Relaxed structures from a DFT study of one Mn atom on free-standing graphene with a single C vacancy, at 4% biaxial tension

They can include metastable forms and reference structures, such as a clean host or a free molecule. Learned potentials proposed many of the starting structures, and made any amorphous part.

A slab (C71Mn, net moment 1 μB), relaxed in r2SCAN+rVV10:
72
Lattice="15.3176 0 0 -7.6588 13.2655 0 0 0 14" pbc="T T F"
C 5.13 0.001 6.531
C 7.657 0.001 6.528
C 10.183 0.001 6.531
C 5.117 1.477 6.535
C 7.657 1.475 6.53
C 10.197 1.476 6.535
C 3.837 2.217 6.543
C 6.384 2.214 6.532
C 8.929 2.214 6.532
C 11.477 2.216 6.543
C -1.295 3.729 6.539
C 1.292 3.729 6.539
C 3.836 3.695 6.535
C 6.384 3.687 6.533
C 8.93 3.687 6.533
C 11.478 3.695 6.535
C -0.002 4.449 6.536
C 2.565 4.445 6.531
C 5.108 4.424 6.532
C 7.657 4.422 6.532
C 10.205 4.424 6.532
C 12.749 4.445 6.531
C -2.559 5.908 6.527
C -0.002 5.911 6.529
C 2.555 5.908 6.527
C 5.105 5.895 6.53
C 7.657 5.892 6.533
C 10.209 5.895 6.53
C -1.28 6.641 6.528
C 1.276 6.641 6.528
C 3.828 6.633 6.528
C 6.381 6.628 6.532
C 8.933 6.628 6.532
C 11.486 6.633 6.528
C -3.823 8.097 6.527
C -1.276 8.108 6.527
C 1.272 8.108 6.527
C 3.82 8.097 6.527
C 6.376 8.094 6.535
C 8.938 8.094 6.535
C -2.549 8.839 6.527
C -0.002 8.844 6.527
C 2.545 8.839 6.527
C 5.091 8.82 6.531
C 7.657 8.833 6.543
C 10.223 8.821 6.531
C -5.078 10.281 6.539
C -2.541 10.31 6.529
C -0.002 10.315 6.527
C 2.538 10.31 6.529
C 5.074 10.281 6.539
C -3.808 11.041 6.536
C 3.804 11.041 6.536
C -1.271 11.052 6.528
C 1.267 11.052 6.527
C -3.785 12.521 6.539
C -1.266 12.527 6.527
C 1.262 12.526 6.527
C 3.781 12.521 6.539
C 2.574 1.488 6.565
C 12.74 1.487 6.564
C -0.002 1.647 6.646
C -1.301 2.268 6.573
C 1.297 2.269 6.574
C 7.657 10.291 6.565
C -6.346 11.007 6.574
C 6.342 11.007 6.573
C -6.235 12.442 6.647
C 6.231 12.442 6.646
C -5.048 13.256 6.574
C 5.043 13.256 6.573
Mn 15.315 0.001 7.473
